Relaxed structures from a DFT study of these cases:
- a Si dangling bond (backed by three Si) with N in place of the Si near the interface of HfO2 on Si(001)
- a Si dangling bond (backed by three Si) near the interface of HfO2 on Si(001)

They can include metastable forms and reference structures, such as a clean host or a free molecule. Learned potentials proposed many of the starting structures, and made any amorphous part.

A periodic cell (H3Hf39NO90Si103, charge -1, net moment 1 μB), relaxed in r2SCAN:
236
Lattice="10.8885 0 0 0 10.8885 0 -0.3885 -0.5417 31.6355" pbc="T T T"
O 1.343 9.332 0.157
O 1.197 4.135 0.278
Si 7.644 8.378 0.381
Si 0.172 10.461 0.398
Si 5.386 10.724 0.441
Si 2.41 3.058 0.544
Si 7.457 3.164 0.748
Si 5.84 4.96 0.718
Si 10.871 5.175 0.65
Si 2.408 8.207 0.695
Si 1.242 1.296 1.687
Si 9.338 9.46 1.7
Si 6.555 1.328 1.873
Si 9.313 4.013 1.939
Si 3.987 4.086 1.929
Si 6.703 6.782 1.897
Si 3.945 9.495 1.882
Si 1.15 6.731 1.972
Si 8.029 -0.04 3.132
Si 2.56 -0.004 3.191
Si 10.733 2.584 3.163
Si 5.289 8.109 3.24
Si 10.638 8.132 3.214
Si 5.226 2.645 3.303
Si 2.594 5.42 3.279
Si 8.055 5.456 3.31
Si 1.167 9.498 4.542
Si 6.677 9.493 4.549
Si 3.884 1.296 4.649
Si 9.367 1.28 4.568
Si 1.203 3.994 4.551
Si 6.636 4.045 4.6
Si 3.918 6.781 4.639
Si 9.392 6.785 4.673
Si 5.3 -0.065 5.946
Si 8.011 2.663 5.936
Si 2.524 8.138 5.948
Si 10.708 -0.065 5.954
Si 2.534 2.671 5.981
Si 5.272 5.394 5.981
Si 10.767 5.377 5.953
Si 7.996 8.145 5.973
Si 1.174 1.3 7.32
Si 6.648 1.303 7.33
Si 9.38 4.026 7.296
Si 6.64 6.77 7.319
Si 3.92 9.47 7.302
Si 3.909 4.027 7.351
Si 1.208 6.743 7.351
Si 9.358 9.477 7.355
Si 8.02 5.4 8.644
Si 2.558 -0.059 8.652
Si 7.996 -0.056 8.725
Si 5.279 2.658 8.706
Si 10.72 2.67 8.678
Si 2.563 5.382 8.738
Si 5.264 8.107 8.682
Si 10.709 8.099 8.714
Si 6.674 4.058 10.018
Si 1.22 9.475 10.034
Si 3.888 1.279 10.053
Si 9.376 1.327 10.059
Si 1.184 3.991 10.087
Si 3.948 6.747 10.082
Si 9.338 6.723 10.078
Si 6.604 9.457 10.077
Si 5.224 -0.073 11.435
Si -0.116 -0.026 11.392
Si 8.029 2.723 11.393
Si 5.327 5.372 11.428
Si 10.712 5.363 11.435
Si 2.569 8.116 11.408
Si 7.928 8.052 11.443
Si 2.532 2.598 11.459
Si 9.372 9.472 12.629
Si 6.597 1.39 12.667
Si 3.956 3.976 12.73
Si 1.234 6.716 12.738
Si 1.205 1.235 12.922
Si 9.373 4.024 12.858
Si 6.589 6.704 12.928
Si 3.877 9.451 12.853
Si 7.998 0.007 13.853
Si -0.162 8.133 13.976
Si 2.653 5.346 14.065
Si 5.273 2.657 14.156
Si 2.498 -0.205 14.349
Si -0.118 2.701 14.256
Si 8.029 5.35 14.289
Si 5.111 8.027 14.275
Si 6.669 9.548 15.18
Si 9.281 1.24 15.364
Si 9.559 6.768 15.454
Si 3.961 1.251 15.581
Si 6.549 4.033 15.633
Si 1.347 4.123 15.571
Si 1.251 9.007 15.643
Si 3.556 6.747 15.745
N 1.906 7.396 16.282
Si 8.152 8.322 16.437
Si 10.463 10.46 16.553
Si 0.639 6.121 16.666
Si 5.579 -0.017 16.763
Si 7.685 2.284 16.788
Si 2.942 2.939 16.896
Si 5.037 5.257 17.116
O 9.204 9.458 17.219
O 6.645 1.105 17.369
O 7.031 7.627 17.355
O 4.047 3.98 17.647
O 10.65 0.384 18
H 8.383 2.863 17.966
O 5.027 9.886 17.984
O 0.302 5.766 18.225
O 2.398 2.286 18.299
O 5.7 5.793 18.526
Hf 5.966 8.019 18.994
Hf 9.226 10.264 19.262
Hf 0.993 1.4 19.427
O 7.694 9.041 19.407
O 3.868 7.909 19.525
O 1.678 10.289 19.546
O 10.636 2.924 19.675
Hf 3.677 10.009 19.694
O 8.1 0.946 19.841
Hf 10.228 4.963 19.814
O 8.664 6.224 19.801
O 4.352 1.075 19.937
O 5.988 3.045 20.017
Hf 3.953 3.186 20.13
O 10.109 8.798 20.287
O 2.477 4.569 20.446
Hf 6.848 4.99 20.387
O 8.565 3.86 20.531
O 5.469 9.727 20.634
O 6.543 7.131 20.692
O 10.483 0.438 20.756
Hf 6.272 0.895 20.756
O 2.082 1.975 21.046
O 4.816 5.085 21.011
Hf 3.329 6.629 21.085
Hf 8.393 7.878 21.128
Hf 9.212 2.11 21.283
O 0.325 5.305 21.485
Hf 0.857 9.609 21.455
O 1.511 7.674 21.562
O 2.957 10.1 21.639
O 7.585 9.979 21.892
O 7.348 1.995 22.129
O 4.032 2.919 22.198
Hf 1.661 3.822 22.233
O 4.427 7.672 22.278
O 6.91 4.977 22.439
O 9.128 6.389 22.405
O -0.229 2.843 22.516
O 5.267 0.533 22.633
Hf 3.216 0.922 22.704
Hf 5.676 9.139 22.735
O 10.161 8.762 22.826
O 3.025 5.451 22.898
Hf 0.15 6.787 22.968
Hf 5.025 4.548 23.166
O 7.392 7.998 23.208
O 1.048 -0.24 23.258
O 9.185 0.802 23.439
O 2.03 2.284 23.65
Hf 8.606 9.78 23.696
Hf 6.82 1.519 24.041
O 0.848 5.061 24.022
Hf 7.823 6.037 23.984
Hf 0.194 1.498 24.053
O 6.035 3.276 24.319
O 1.635 7.746 24.326
O 6.642 10.388 24.444
O 3.307 -0.212 24.464
O 5.717 6.014 24.48
O 4.944 8.606 24.73
O 9.93 6.679 24.819
Hf 2.612 5.996 24.91
O 3.669 4.246 25.065
O 8.532 4.447 25.192
Hf 1.662 9.607 25.225
O 0.231 2.877 25.513
O 5.126 1.395 25.571
Hf 10.501 4.822 25.739
O 8.845 9.635 25.69
O 0.73 0.428 25.775
O 7.977 1.533 25.769
O 7.638 7.07 25.816
Hf 4.807 10.317 25.849
Hf 5.659 7.277 26.072
Hf 4.347 3.009 26.412
O 1.402 5.656 26.513
O 3.649 6.831 26.468
Hf 9.404 7.793 26.544
O 0.342 8.735 26.701
O 3.067 9.502 26.747
Hf 7.779 3.306 26.824
O 5.918 4.196 26.878
O 6.219 9.214 27.031
Hf 8.001 -0.11 27.294
Hf 0.462 1.842 27.336
O 2.481 2.711 27.341
O 9.761 3.398 27.335
O 9.887 6.01 27.491
O 4.495 0.35 27.915
O 9.817 0.504 27.854
O 7.105 1.728 28.028
Hf 2.308 6.66 28.084
O 6.095 6.747 28.096
O 8.893 8.907 28.201
O 1.432 0.229 28.53
O 7.814 4.352 28.723
O 3.654 5.297 28.675
Hf -0.073 9.729 28.671
Hf 3.121 9.934 28.743
O 4.715 2.965 28.758
Hf 5.838 4.901 28.867
Hf 10.064 4.636 29.003
O 1.645 8.461 28.96
O 0.505 2.982 29.083
O 6.937 -0.43 29.168
Hf 2.478 3.626 29.161
O 1.179 5.372 29.164
Hf 6.377 8.492 29.163
Hf 5.63 1.179 29.269
O 4.402 8.497 29.261
O 7.486 7.36 30.485
O 10.227 10.223 30.513
O 4.479 0.018 30.675
O 2.765 2.426 30.734
O 5.373 4.851 30.794
H 7.277 2.272 30.905
O 9.773 5.097 30.913
H 2.669 6.985 31.173
O 6.11 9.03 31.591

A periodic cell (H3Hf39NO90Si103), relaxed in HSE06:
236
Lattice="10.8885 0 0 0 10.8885 0 -0.3885 -0.5417 31.6355" pbc="T T T"
O 1.337 9.336 0.187
O 1.184 4.124 0.316
Si 7.636 8.387 0.401
Si 0.172 10.468 0.412
Si 5.384 10.729 0.456
Si 2.405 3.06 0.564
Si 5.838 4.96 0.739
Si 10.867 5.174 0.665
Si 2.4 8.214 0.72
Si 7.45 3.17 0.783
Si 1.238 1.298 1.705
Si 9.334 9.467 1.711
Si 6.547 1.329 1.893
Si 3.982 4.089 1.945
Si 6.695 6.788 1.912
Si 3.938 9.503 1.897
Si 9.308 4.02 1.956
Si 1.142 6.731 1.986
Si 8.023 -0.038 3.14
Si 2.553 -0.002 3.203
Si 10.726 2.587 3.171
Si 5.278 8.112 3.249
Si 10.628 8.133 3.219
Si 5.216 2.645 3.313
Si 2.587 5.423 3.288
Si 8.047 5.461 3.318
Si 1.158 9.495 4.543
Si 9.359 1.283 4.57
Si 1.195 3.996 4.553
Si 6.627 4.046 4.599
Si 3.907 6.785 4.643
Si 6.669 9.495 4.55
Si 3.875 1.297 4.655
Si 9.384 6.788 4.678
Si 5.291 -0.066 5.944
Si 10.699 -0.067 5.947
Si 8 2.663 5.932
Si 2.523 2.672 5.977
Si 5.261 5.393 5.973
Si 10.759 5.378 5.95
Si 2.51 8.136 5.952
Si 7.985 8.146 5.969
Si 1.164 1.299 7.306
Si 6.638 1.303 7.321
Si 3.899 4.027 7.339
Si 9.369 4.026 7.284
Si 6.628 6.769 7.306
Si 3.909 9.47 7.293
Si 9.348 9.477 7.342
Si 1.195 6.739 7.352
Si 2.547 -0.057 8.636
Si 8.005 5.398 8.623
Si 7.987 -0.059 8.708
Si 5.268 2.659 8.689
Si 10.708 2.665 8.657
Si 2.553 5.371 8.728
Si 5.251 8.103 8.663
Si 10.691 8.099 8.702
Si 3.88 1.279 10.031
Si 9.365 1.327 10.036
Si 6.663 4.056 9.997
Si 1.205 9.478 10.01
Si 6.594 9.452 10.049
Si 1.172 3.974 10.069
Si 3.939 6.742 10.06
Si 9.316 6.719 10.055
Si 5.223 -0.072 11.401
Si -0.131 -0.025 11.367
Si 2.526 2.587 11.445
Si 8.017 2.719 11.367
Si 10.69 5.35 11.398
Si 5.318 5.369 11.405
Si 7.905 8.045 11.418
Si 2.555 8.115 11.37
Si 6.588 1.39 12.641
Si 9.339 9.479 12.587
Si 3.951 3.97 12.704
Si 1.212 6.712 12.68
Si 9.356 4.018 12.829
Si 3.873 9.445 12.799
Si 1.187 1.234 12.903
Si 6.577 6.695 12.908
Si 7.981 0.002 13.832
Si 10.678 8.101 13.909
Si 2.617 5.344 14.011
Si 5.267 2.654 14.128
Si -0.13 2.707 14.228
Si 5.097 8.044 14.236
Si 2.526 -0.209 14.303
Si 8.014 5.339 14.262
Si 6.653 9.547 15.166
Si 9.293 1.222 15.33
Si 9.523 6.776 15.427
Si 1.34 4.125 15.532
Si 1.215 8.99 15.533
Si 3.961 1.251 15.55
Si 6.536 4.029 15.611
Si 3.517 6.756 15.674
N 1.876 7.424 16.201
Si 8.121 8.319 16.436
Si 0.614 6.13 16.626
Si 10.437 10.436 16.582
Si 5.563 -0.02 16.75
Si 7.686 2.272 16.771
Si 2.918 2.926 16.858
Si 4.998 5.253 17.114
O 9.184 9.444 17.215
O 6.644 1.097 17.325
O 7.002 7.629 17.347
O 4.011 3.972 17.595
H 8.384 2.842 17.949
O 10.63 0.361 18.005
O 5.006 9.898 17.966
O 2.335 2.241 18.21
O 0.293 5.785 18.181
O 5.648 5.799 18.509
Hf 5.959 8.021 19.011
Hf 9.217 10.264 19.29
Hf 1 1.409 19.436
O 7.698 9.026 19.407
O 3.871 7.926 19.53
O 1.68 10.299 19.543
O 10.64 2.932 19.664
Hf 3.682 10.028 19.708
Hf 10.235 4.968 19.808
O 8.67 6.215 19.808
O 8.096 0.947 19.85
O 4.367 1.09 19.938
O 6.004 3.055 20.038
Hf 3.98 3.201 20.204
O 10.105 8.804 20.307
Hf 6.866 4.984 20.43
O 8.586 3.863 20.541
O 2.499 4.586 20.461
O 5.481 9.733 20.627
O 6.549 7.116 20.684
O 10.484 0.445 20.751
Hf 6.275 0.89 20.779
O 2.103 2.004 21.03
O 4.832 5.084 21.044
Hf 3.34 6.639 21.106
Hf 8.39 7.877 21.142
Hf 9.216 2.11 21.295
O 0.329 5.315 21.478
Hf 0.86 9.613 21.463
O 1.52 7.681 21.57
O 2.957 10.113 21.634
O 7.599 9.967 21.889
O 7.357 1.982 22.151
O 4.049 2.917 22.23
Hf 1.656 3.84 22.245
O 4.438 7.688 22.283
O 9.137 6.403 22.414
O -0.222 2.847 22.513
O 6.927 4.97 22.465
O 5.264 0.522 22.639
Hf 3.208 0.915 22.729
O 10.184 8.775 22.843
Hf 5.688 9.147 22.755
O 3.035 5.464 22.908
Hf 0.156 6.798 22.978
O 1.076 -0.213 23.248
Hf 5.034 4.561 23.201
O 7.406 8.002 23.208
O 9.209 0.798 23.44
O 2.029 2.298 23.642
Hf 8.614 9.785 23.708
O 0.857 5.073 24.025
Hf 7.843 6.043 24.007
Hf 0.201 1.508 24.061
Hf 6.816 1.522 24.068
O 6.023 3.276 24.348
O 1.638 7.754 24.334
O 6.661 10.39 24.436
O 3.316 -0.213 24.475
O 5.746 6.023 24.494
O 4.966 8.612 24.742
O 9.936 6.677 24.827
Hf 2.615 6.009 24.923
O 3.687 4.268 25.071
O 8.546 4.45 25.213
Hf 1.669 9.611 25.242
O 0.244 2.882 25.522
O 5.134 1.387 25.587
O 8.854 9.634 25.697
O 0.74 0.435 25.77
O 7.98 1.535 25.778
Hf 10.513 4.824 25.753
O 7.655 7.08 25.825
Hf 4.811 10.313 25.869
Hf 5.678 7.281 26.092
Hf 4.368 3.02 26.411
O 1.416 5.668 26.522
O 3.66 6.84 26.472
Hf 9.422 7.797 26.555
O 0.351 8.748 26.707
O 3.074 9.513 26.754
Hf 7.802 3.306 26.852
O 5.939 4.187 26.901
O 6.224 9.206 27.04
Hf 8.026 -0.112 27.311
Hf 0.487 1.845 27.343
O 2.507 2.714 27.345
O 9.786 3.408 27.346
O 9.907 6.013 27.499
O 4.517 0.334 27.931
O 9.84 0.509 27.86
O 7.132 1.719 28.047
Hf 2.333 6.658 28.097
O 6.109 6.742 28.111
O 8.919 8.917 28.205
O 1.448 0.229 28.535
O 7.831 4.347 28.733
O 3.678 5.287 28.677
Hf -0.056 9.737 28.684
O 4.735 2.953 28.771
Hf 3.133 9.935 28.756
Hf 5.853 4.892 28.887
Hf 10.093 4.639 29.014
O 1.659 8.462 28.96
O 0.532 2.987 29.081
O 6.95 -0.441 29.173
Hf 2.503 3.622 29.171
O 1.207 5.368 29.173
Hf 6.373 8.489 29.175
Hf 5.653 1.169 29.278
O 4.402 8.488 29.263
O 7.475 7.372 30.508
O 10.245 10.232 30.526
O 4.491 0.016 30.685
O 2.761 2.438 30.759
O 5.381 4.833 30.812
H 7.278 2.279 30.943
O 9.79 5.094 30.921
H 2.662 6.995 31.201
O 6.105 9.036 31.62

A periodic cell (H3Hf39NO90Si103, charge -2), relaxed in HSE06:
236
Lattice="10.8885 0 0 0 10.8885 0 -0.3885 -0.5417 31.6355" pbc="T T T"
O 6.577 9.657 0.083
O 1.41 9.395 0.172
O 1.23 4.177 0.317
Si 7.678 8.432 0.425
Si 0.208 10.488 0.404
Si 2.424 3.081 0.582
Si 5.51 10.83 0.57
Si 5.886 4.977 0.744
Si 0.011 5.215 0.664
Si 2.47 8.277 0.729
Si 7.517 3.205 0.821
Si 1.254 1.331 1.715
Si 9.392 9.492 1.735
Si 4.026 4.108 1.947
Si 6.729 6.821 1.915
Si 3.998 9.572 1.919
Si 6.649 1.397 2.006
Si 9.358 4.074 1.99
Si 1.193 6.783 1.976
Si 2.588 0.049 3.218
Si 8.108 -0.006 3.198
Si 10.768 2.63 3.197
Si 10.687 8.171 3.243
Si 2.633 5.461 3.284
Si 8.084 5.513 3.34
Si 5.323 8.156 3.263
Si 5.261 2.704 3.362
Si 9.42 1.329 4.618
Si 1.244 4.042 4.567
Si 6.669 4.108 4.637
Si 6.717 9.531 4.577
Si 1.203 9.55 4.568
Si 3.909 1.345 4.68
Si 3.95 6.826 4.652
Si 9.425 6.836 4.7
Si 5.33 -0.024 5.96
Si 10.751 -0.017 5.992
Si 2.564 2.723 6.007
Si 8.04 2.711 5.958
Si 10.8 5.419 5.966
Si 5.303 5.452 6.007
Si 2.557 8.185 5.959
Si 8.03 8.191 6.003
Si 1.209 1.354 7.348
Si 6.671 1.35 7.338
Si 9.41 4.072 7.311
Si 6.672 6.82 7.347
Si 3.956 9.507 7.315
Si 3.937 4.082 7.367
Si 1.232 6.801 7.352
Si 9.385 9.53 7.378
Si 2.584 -0.029 8.656
Si 8.011 -0.005 8.736
Si 5.303 2.701 8.71
Si 10.746 2.725 8.698
Si 8.05 5.443 8.66
Si 2.593 5.456 8.732
Si 10.727 8.139 8.724
Si 5.301 8.157 8.707
Si 3.908 1.316 10.039
Si 6.696 4.098 10.021
Si 1.244 9.502 10.036
Si 9.395 1.37 10.061
Si 1.202 4.094 10.071
Si 3.977 6.798 10.1
Si 9.352 6.776 10.098
Si 6.633 9.509 10.104
Si -0.11 -0.008 11.374
Si 5.219 -0.04 11.443
Si 2.551 2.682 11.38
Si 8.05 2.767 11.394
Si 5.36 5.416 11.437
Si 2.592 8.157 11.428
Si 10.741 5.447 11.464
Si 7.955 8.102 11.478
Si 6.613 1.415 12.644
Si 3.98 3.992 12.694
Si 9.444 9.469 12.677
Si 1.214 1.345 12.788
Si 9.381 4.093 12.846
Si 1.269 6.782 12.799
Si 3.863 9.505 12.883
Si 6.59 6.76 12.954
Si 7.989 0 13.822
Si 2.651 5.304 14.05
Si 5.306 2.694 14.132
Si -0.027 8.246 14.114
Si 2.456 -0.02 14.236
Si -0.135 2.697 14.175
Si 8.085 5.439 14.299
Si 5.045 8.023 14.322
Si 6.675 9.519 15.148
Si 9.209 1.31 15.301
Si 3.991 1.27 15.526
Si 1.336 4.012 15.509
Si 9.671 6.794 15.506
Si 6.592 4.067 15.595
Si 1.33 9.389 15.7
Si 3.559 6.547 15.83
Si 8.19 8.322 16.41
Si 10.398 10.605 16.48
Si 5.582 -0.035 16.716
Si 7.653 2.306 16.746
Si 0.714 5.921 16.727
N 2.125 6.839 16.663
Si 2.97 2.909 16.87
Si 5.095 5.191 17.11
O 9.198 9.519 17.173
O 6.623 1.117 17.315
O 7.053 7.651 17.336
O 4.095 3.916 17.659
H 8.354 2.849 17.936
O 10.583 0.464 17.976
O 5.037 9.892 17.967
O 0.163 5.517 18.213
O 2.394 2.283 18.284
O 5.755 5.752 18.519
Hf 5.976 8.011 18.965
Hf 9.223 10.241 19.217
Hf 0.972 1.378 19.382
O 7.696 9.013 19.405
O 3.874 7.892 19.515
O 1.649 10.283 19.517
Hf 3.653 9.976 19.643
O 10.595 2.867 19.731
O 8.073 0.892 19.838
Hf 10.156 4.897 19.841
O 8.613 6.188 19.818
O 4.303 1.051 19.943
O 5.945 3.005 20.025
Hf 3.912 3.161 20.077
O 10.095 8.767 20.249
O 2.456 4.55 20.439
Hf 6.811 4.977 20.369
O 8.498 3.803 20.514
O 5.443 9.723 20.607
O 10.467 0.396 20.732
Hf 6.235 0.892 20.73
O 6.517 7.136 20.692
O 2.055 1.963 21.02
O 4.787 5.067 20.985
Hf 3.3 6.6 21.047
Hf 8.382 7.851 21.112
Hf 9.194 2.06 21.259
Hf 0.824 9.574 21.413
O 0.308 5.263 21.492
O 1.476 7.639 21.542
O 2.913 10.08 21.597
O 7.552 9.917 21.893
O 7.329 1.949 22.117
O 3.991 2.904 22.172
Hf 1.639 3.782 22.209
O 4.382 7.645 22.255
O 6.868 4.961 22.429
O 9.097 6.344 22.401
O -0.26 2.799 22.514
O 5.245 0.512 22.612
Hf 3.204 0.904 22.642
Hf 5.653 9.088 22.687
O 10.107 8.71 22.784
O 3.001 5.421 22.882
Hf 0.118 6.745 22.949
Hf 4.991 4.516 23.138
O 7.364 7.957 23.22
O 0.99 -0.315 23.255
O 9.159 0.754 23.436
O 2.001 2.224 23.618
Hf 8.57 9.735 23.678
Hf 0.169 1.456 24.03
Hf 6.786 1.49 24.016
O 0.822 5.026 24.016
Hf 7.781 6.003 23.972
O 5.999 3.241 24.29
O 1.596 7.696 24.309
O 3.282 -0.253 24.415
O 6.6 10.362 24.429
O 5.677 5.973 24.476
O 4.929 8.558 24.704
O 9.891 6.636 24.809
Hf 2.58 5.947 24.883
O 3.632 4.201 25.055
O 8.497 4.408 25.182
Hf 1.623 9.579 25.152
O 0.189 2.832 25.496
O 5.091 1.368 25.564
Hf 10.46 4.778 25.719
O 8.791 9.586 25.676
O 0.72 0.399 25.758
O 7.932 1.502 25.759
O 7.598 7.01 25.832
Hf 4.797 10.28 25.784
Hf 5.62 7.237 26.065
Hf 4.306 2.973 26.407
O 1.367 5.589 26.488
O 3.606 6.775 26.462
Hf 9.373 7.754 26.523
O 0.296 8.718 26.663
O 3.053 9.436 26.664
Hf 7.742 3.28 26.818
O 5.877 4.159 26.876
O 6.166 9.175 27.013
Hf 7.973 -0.127 27.267
Hf 0.432 1.806 27.313
O 2.441 2.671 27.34
O 9.729 3.366 27.322
O 9.873 5.974 27.483
O 9.795 0.459 27.835
O 4.448 0.317 27.909
O 7.106 1.715 28.031
Hf 2.236 6.57 28.049
O 6.006 6.735 28.124
O 8.873 8.867 28.188
O 1.4 0.174 28.504
Hf 3.057 9.864 28.599
O 7.779 4.345 28.704
O 3.604 5.252 28.694
Hf -0.119 9.688 28.655
O 4.677 2.934 28.75
Hf 5.786 4.866 28.867
O 1.617 8.382 28.891
Hf 10.018 4.592 28.998
O 6.931 -0.45 29.117
O 0.461 2.929 29.073
Hf 2.432 3.571 29.17
O 1.135 5.303 29.156
Hf 6.362 8.49 29.156
Hf 5.604 1.144 29.253
O 4.42 8.644 29.378
O 7.469 7.422 30.522
O 10.244 10.195 30.514
O 2.73 2.411 30.756
O 5.407 4.816 30.806
O 4.708 0.23 30.858
O 9.785 5.075 30.915
H 7.359 2.282 30.999
H 2.729 7.048 31.212

A periodic cell (H3Hf39NO90Si103, charge +1, net moment 1 μB), relaxed in HSE06:
236
Lattice="10.8885 0 0 0 10.8885 0 -0.3885 -0.5417 31.6355" pbc="T T T"
O 1.336 9.339 0.19
O 1.181 4.124 0.324
Si 7.638 8.392 0.4
Si 0.171 10.471 0.408
Si 5.387 10.735 0.455
Si 2.406 3.064 0.559
Si 5.84 4.961 0.737
Si 10.866 5.177 0.662
Si 2.401 8.215 0.714
Si 7.453 3.172 0.782
Si 1.238 1.302 1.699
Si 9.335 9.471 1.709
Si 6.548 1.335 1.893
Si 3.983 4.091 1.942
Si 6.695 6.791 1.908
Si 3.939 9.506 1.89
Si 9.307 4.024 1.955
Si 1.141 6.734 1.98
Si 8.023 -0.035 3.137
Si 2.551 0 3.196
Si 10.727 2.589 3.165
Si 5.277 8.115 3.243
Si 10.627 8.136 3.214
Si 5.216 2.649 3.311
Si 2.586 5.425 3.282
Si 8.045 5.464 3.316
Si 1.194 3.999 4.544
Si 1.157 9.498 4.535
Si 6.667 9.498 4.543
Si 3.873 1.299 4.646
Si 9.359 1.286 4.563
Si 6.627 4.05 4.594
Si 3.906 6.788 4.635
Si 9.383 6.792 4.671
Si 5.289 -0.063 5.939
Si 10.698 -0.065 5.943
Si 7.999 2.666 5.928
Si 10.757 5.379 5.945
Si 2.508 8.138 5.946
Si 2.522 2.675 5.971
Si 5.259 5.397 5.969
Si 7.983 8.149 5.964
Si 1.163 1.302 7.296
Si 6.637 1.304 7.311
Si 3.897 4.029 7.328
Si 9.368 4.028 7.277
Si 1.193 6.74 7.341
Si 6.627 6.771 7.297
Si 3.907 9.472 7.283
Si 9.346 9.479 7.333
Si 2.544 -0.056 8.632
Si 8.001 5.399 8.621
Si 7.984 -0.056 8.706
Si 5.266 2.661 8.685
Si 10.707 2.667 8.655
Si 2.55 5.372 8.724
Si 5.249 8.106 8.658
Si 10.689 8.1 8.698
Si 3.878 1.282 10.02
Si 9.364 1.328 10.027
Si 6.657 4.056 9.989
Si 3.937 6.742 10.048
Si 9.314 6.721 10.046
Si 1.202 9.479 10
Si 6.591 9.453 10.04
Si 1.171 3.975 10.061
Si 5.219 -0.071 11.403
Si -0.134 -0.025 11.365
Si 2.523 2.587 11.449
Si 8.014 2.72 11.365
Si 5.312 5.372 11.403
Si 10.686 5.352 11.401
Si 7.9 8.047 11.42
Si 2.552 8.116 11.364
Si 6.584 1.391 12.632
Si 9.338 9.477 12.58
Si 3.95 3.969 12.698
Si 1.214 6.713 12.67
Si 9.351 4.019 12.823
Si 3.868 9.445 12.788
Si 1.184 1.231 12.897
Si 6.574 6.696 12.901
Si 7.982 0.001 13.843
Si 10.678 8.103 13.912
Si 2.612 5.347 14.016
Si 5.272 2.659 14.132
Si -0.141 2.703 14.225
Si 5.087 8.044 14.239
Si 2.525 -0.214 14.304
Si 8.003 5.336 14.266
Si 6.636 9.552 15.153
Si 9.289 1.224 15.341
Si 9.513 6.775 15.411
Si 3.962 1.253 15.526
Si 1.324 4.12 15.513
Si 1.212 8.993 15.538
Si 6.531 4.033 15.623
Si 3.513 6.757 15.68
N 1.873 7.429 16.203
Si 8.111 8.324 16.454
Si 0.615 6.14 16.638
Si 10.432 10.438 16.592
Si 5.56 -0.016 16.763
Si 7.685 2.279 16.784
Si 2.905 2.923 16.854
Si 4.984 5.256 17.12
O 9.178 9.44 17.208
O 6.641 1.1 17.319
O 6.98 7.634 17.336
O 3.991 3.973 17.573
O 10.62 0.355 18.011
H 8.381 2.842 17.964
O 4.994 9.9 17.956
O 2.308 2.209 18.171
O 0.295 5.785 18.179
O 5.627 5.805 18.508
Hf 5.952 8.012 19.034
Hf 9.216 10.263 19.305
Hf 1 1.41 19.45
O 7.701 9.016 19.398
O 3.869 7.924 19.531
O 1.676 10.296 19.544
O 10.64 2.929 19.658
Hf 3.676 10.027 19.715
Hf 10.232 4.957 19.822
O 8.665 6.202 19.801
O 8.096 0.947 19.855
O 4.38 1.085 19.935
O 6.018 3.059 20.032
Hf 4.001 3.198 20.245
O 10.106 8.797 20.307
O 2.511 4.58 20.466
Hf 6.878 4.97 20.455
O 8.599 3.857 20.577
O 5.485 9.716 20.617
O 6.553 7.105 20.692
O 10.484 0.44 20.755
Hf 6.28 0.866 20.79
O 2.116 2.004 21.03
O 4.842 5.077 21.062
Hf 3.339 6.633 21.113
Hf 8.394 7.873 21.147
Hf 9.213 2.094 21.325
O 0.335 5.314 21.478
Hf 0.862 9.607 21.468
O 1.524 7.677 21.571
O 2.958 10.105 21.634
O 7.601 9.967 21.878
O 7.343 1.973 22.162
O 4.071 2.901 22.251
Hf 1.656 3.841 22.254
O 4.44 7.683 22.285
O 9.139 6.399 22.408
O -0.214 2.847 22.514
O 6.935 4.955 22.483
O 5.259 0.495 22.641
Hf 3.205 0.9 22.744
O 10.187 8.775 22.841
Hf 5.689 9.137 22.765
O 3.037 5.461 22.911
Hf 0.158 6.798 22.982
O 1.086 -0.21 23.245
Hf 5.036 4.562 23.221
O 7.415 8.004 23.206
O 9.223 0.8 23.415
O 2.034 2.298 23.644
Hf 8.618 9.79 23.706
O 0.858 5.072 24.024
Hf 7.851 6.045 24.013
Hf 0.208 1.507 24.066
Hf 6.802 1.522 24.082
O 1.636 7.754 24.334
O 6.017 3.278 24.382
O 6.672 10.387 24.437
O 3.315 -0.222 24.483
O 5.753 6.027 24.497
O 4.97 8.611 24.743
O 9.937 6.677 24.825
Hf 2.615 6.013 24.927
O 3.688 4.274 25.071
O 8.55 4.451 25.211
Hf 1.668 9.606 25.252
O 0.25 2.882 25.523
O 5.131 1.376 25.583
O 8.868 9.637 25.692
O 0.739 0.432 25.77
O 7.989 1.536 25.768
Hf 10.516 4.823 25.755
O 7.658 7.083 25.826
Hf 4.81 10.307 25.877
Hf 5.681 7.278 26.097
Hf 4.378 3.023 26.404
O 1.416 5.67 26.523
O 3.661 6.842 26.473
Hf 9.425 7.797 26.557
O 0.356 8.744 26.716
Hf 7.804 3.31 26.849
O 3.074 9.508 26.761
O 5.941 4.196 26.904
O 6.228 9.205 27.04
Hf 8.032 -0.11 27.306
Hf 0.492 1.846 27.345
O 2.514 2.717 27.34
O 9.788 3.408 27.345
O 9.908 6.012 27.498
O 4.517 0.332 27.93
O 9.842 0.51 27.859
O 7.129 1.719 28.032
Hf 2.332 6.66 28.099
O 6.114 6.744 28.113
O 8.919 8.919 28.203
O 1.449 0.23 28.536
O 7.833 4.345 28.733
O 3.68 5.294 28.68
Hf -0.054 9.738 28.685
O 4.738 2.956 28.768
Hf 3.135 9.936 28.761
Hf 5.856 4.895 28.887
Hf 10.094 4.639 29.012
O 1.663 8.464 28.969
O 0.537 2.989 29.079
O 6.955 -0.435 29.17
Hf 2.509 3.625 29.164
O 1.208 5.37 29.172
Hf 6.381 8.494 29.171
Hf 5.655 1.171 29.271
O 4.412 8.498 29.273
O 7.479 7.377 30.51
O 10.241 10.235 30.526
O 4.497 0.026 30.688
O 2.763 2.444 30.758
O 5.381 4.832 30.813
H 7.288 2.279 30.946
O 9.788 5.095 30.92
H 2.662 6.993 31.197
O 6.111 9.044 31.63
